Relaxed crystal structures

Al3SbTe3 (Pc), relaxed in r2SCAN+rVV10:
{"group": "Pc", "cell": {"a": 7.359, "b": 8.529, "c": 7.323, "beta": 108.86}, "sites": [["Al", "2a", 0.4688, 0.1274, 0.5015], ["Al", "2a", 0.0128, 0.3731, 0.4976], ["Al", "2a", 0.49, 0.3703, -0.003], ["Te", "2a", 0.1036, 0.1208, 0.3584], ["Te", "2a", 0.634, 0.1167, 0.8844], ["Te", "2a", 0.1106, 0.353, 0.8815], ["Sb", "2a", 0.6259, 0.3734, 0.3807]]}

Ga2Al5Te10 (R3), relaxed in r2SCAN+rVV10:
{"group": "R3", "cell": {"a": 14.481, "c": 17.94}, "sites": [["Ga", "3a", 0, 0, 0.07], ["Al", "3a", 0, 0, 0.9298], ["Al", "9b", 0.9207, 0.8062, 0.7346], ["Al", "9b", 0.8066, 0.9214, 0.273], ["Ga", "9b", 0.9966, 0.5862, 0.2549], ["Al", "9b", 0.5842, 0.9956, 0.7529], ["Te", "3a", 0, 0, 0.3339], ["Te", "3a", 0, 0, 0.6746], ["Te", "9b", 0.8983, 0.6989, 0.2761], ["Te", "9b", 0.6989, 0.8997, 0.7324], ["Te", "9b", 0.8633, 0.8073, 0.8761], ["Te", "9b", 0.8094, 0.8653, 0.1319], ["Te", "9b", 0.4147, 0.0009, 0.0024], ["Te", "9b", 0.827, -0.001, 0.5032]]}

Al7Sb3Te7 (R3), relaxed in r2SCAN+rVV10:
{"group": "R3", "cell": {"a": 14.643, "c": 17.946}, "sites": [["Al", "3a", 0, 0, 0.072], ["Al", "3a", 0, 0, 0.9289], ["Al", "9b", 0.9369, 0.8085, 0.7399], ["Al", "9b", 0.8137, 0.9365, 0.278], ["Al", "9b", 0.989, 0.5903, 0.2679], ["Al", "9b", 0.5781, 0.9889, 0.7653], ["Te", "3a", 0, 0, 0.3459], ["Te", "3a", 0, 0, 0.6874], ["Te", "9b", 0.883, 0.6941, 0.29], ["Te", "9b", 0.6857, 0.8873, 0.7428], ["Te", "9b", 0.8687, 0.8031, 0.8777], ["Te", "9b", 0.8192, 0.8714, 0.1387], ["Sb", "9b", 0.6309, 0.7604, 0.3015], ["Sb", "9b", 0.5236, 0.8281, 0.1982]]}

Al7Te10 (R32), no spin, relaxed in r2SCAN+rVV10:
{"group": "R32", "cell": {"a": 14.51, "c": 18.037}, "sites": [["Al", "6c", 0, 0, 0.0717], ["Al", "18f", 0.0049, 0.5907, 0.7487], ["Al", "18f", 0.0783, 0.8847, 0.2698], ["Te", "6c", 0, 0, 0.3293], ["Te", "9d", 0.4152, 0, 0], ["Te", "9e", 0.8253, 0, 0.5], ["Te", "18f", 0.0319, 0.5646, 0.3936], ["Te", "18f", 0.0576, 0.1918, 0.1289]]}

Al7Sb2Te8 (C2), relaxed in r2SCAN+rVV10:
{"group": "C2", "cell": {"a": 14.519, "b": 14.676, "c": 10.375, "beta": 89.71}, "sites": [["Al", "4c", 0.0753, 0, 0.0652], ["Al", "4c", 0.6359, 0.9929, 0.9187], ["Al", "4c", 0.783, 0.8933, 0.5992], ["Al", "4c", 0.7698, 0.1785, 0.6735], ["Al", "4c", 0.0427, 0.8217, 0.6648], ["Al", "4c", 0.4544, 0.8003, 0.8438], ["Al", "4c", 0.255, 0.4258, 0.2463], ["Te", "4c", 0.3317, 0.0278, 0.33], ["Te", "4c", 0.1179, 0.9775, 0.5816], ["Te", "4c", 0.3711, 0.8129, 0.0757], ["Te", "4c", 0.3339, 0.2726, 0.1589], ["Te", "4c", 0.7738, 0.0519, 0.0642], ["Te", "4c", 0.8893, 0.8485, 0.7987], ["Te", "4c", 0.9373, 0.1316, 0.7587], ["Te", "2a", 0, 0.59, 0], ["Te", "2b", 0, 0.6984, 0.5], ["Sb", "4c", 0.1602, 0.2703, 0.5247], ["Sb", "4c", 0.0904, 0.4084, 0.3519]]}

Al7Sb2Te8 (P1), relaxed in r2SCAN+rVV10:
{"group": "P1", "cell": {"a": 7.309, "b": 21.44, "c": 7.282, "alpha": 90.17, "beta": 109.87, "gamma": 90.19}, "sites": [["Al", "1a", 0.015, 0.1, 0.515], ["Al", "1a", 0.4728, 0.0984, 0.9775], ["Al", "1a", -0.004, 0.2079, 0.0071], ["Al", "1a", 0.4954, 0.2048, 0.4897], ["Al", "1a", 0.453, 0.3029, -0.0114], ["Al", "1a", 0.4625, 0.4037, 0.4934], ["Al", "1a", -0.0058, 0.5014, 0.4982], ["Al", "1a", 0.4911, 0.503, -0.0032], ["Al", "1a", 0.9621, 0.5999, -0.0017], ["Al", "1a", 0.9678, 0.7016, 0.4976], ["Al", "1a", -0.0266, 0.7969, -0.0018], ["Al", "1a", 0.51, 0.8009, 0.48], ["Al", "1a", 0.0094, 0.9064, 0.5068], ["Al", "1a", 0.4776, 0.9047, 0.9717], ["Sb", "1a", 0.2032, 0.0035, 0.4345], ["Sb", "1a", 0.5503, 0.0023, 0.7828], ["Sb", "1a", 0.6087, 0.2038, 0.8758], ["Sb", "1a", 0.1225, 0.8008, 0.383], ["Te", "1a", 0.089, 0.0984, 0.9008], ["Te", "1a", 0.6227, 0.1005, 0.3706], ["Te", "1a", 0.1141, 0.2093, 0.3951], ["Te", "1a", 0.0834, 0.3077, 0.8642], ["Te", "1a", 0.6293, 0.307, 0.3759], ["Te", "1a", 0.0917, 0.4028, 0.355], ["Te", "1a", 0.6232, 0.4003, 0.8806], ["Te", "1a", 0.1033, 0.4975, 0.8856], ["Te", "1a", 0.6061, 0.5066, 0.3846], ["Te", "1a", 0.5919, 0.6012, 0.8556], ["Te", "1a", 0.1314, 0.6037, 0.385], ["Te", "1a", 0.5986, 0.6989, 0.3489], ["Te", "1a", 0.125, 0.6979, 0.8863], ["Te", "1a", 0.5904, 0.7956, 0.8647], ["Te", "1a", 0.0913, 0.9027, 0.8937], ["Te", "1a", 0.6194, 0.9092, 0.3629]]}

Al7Sb2Te8 (P1), relaxed in r2SCAN+rVV10:
{"group": "P1", "cell": {"a": 10.373, "b": 10.352, "c": 10.301, "alpha": 90.52, "beta": 90.09, "gamma": 89.41}, "sites": [["Al", "1a", 0.072, 0.072, 0.072], ["Al", "1a", 0.9344, 0.9325, 0.9177], ["Al", "1a", 0.6895, 0.5919, 0.9123], ["Al", "1a", 0.9569, 0.6635, 0.6071], ["Al", "1a", 0.6283, 0.9041, 0.6528], ["Al", "1a", 0.116, 0.3891, 0.3394], ["Al", "1a", 0.3553, 0.0678, 0.3818], ["Al", "1a", 0.417, 0.3244, 0.0731], ["Al", "1a", 0.2717, 0.8493, 0.6631], ["Al", "1a", 0.686, 0.2396, 0.8451], ["Al", "1a", 0.875, 0.6635, 0.235], ["Al", "1a", 0.3545, 0.1557, 0.7606], ["Al", "1a", 0.7836, 0.3323, 0.1519], ["Al", "1a", 0.1855, 0.7567, 0.3275], ["Te", "1a", 0.3654, 0.3212, 0.3273], ["Te", "1a", 0.7093, 0.657, 0.6637], ["Te", "1a", 0.187, 0.0791, 0.578], ["Te", "1a", 0.6129, 0.1545, 0.08], ["Te", "1a", 0.1062, 0.5719, 0.1612], ["Te", "1a", 0.4486, 0.9248, 0.836], ["Te", "1a", 0.8687, 0.4064, 0.9213], ["Te", "1a", 0.9526, 0.8325, 0.415], ["Te", "1a", 0.7581, 0.7986, 0.0512], ["Te", "1a", 0.0871, 0.7498, 0.8112], ["Te", "1a", 0.822, 0.0584, 0.7197], ["Te", "1a", 0.9615, 0.1943, 0.2742], ["Te", "1a", 0.2673, 0.9394, 0.1725], ["Te", "1a", 0.2041, 0.2497, 0.9456], ["Te", "1a", 0.0843, 0.4501, 0.5803], ["Te", "1a", 0.7003, 0.5067, 0.3098], ["Sb", "1a", 0.5511, 0.9029, 0.408], ["Sb", "1a", 0.443, 0.5251, 0.9157], ["Sb", "1a", 0.3788, 0.6964, 0.4853], ["Sb", "1a", 0.5067, 0.3524, 0.7023]]}
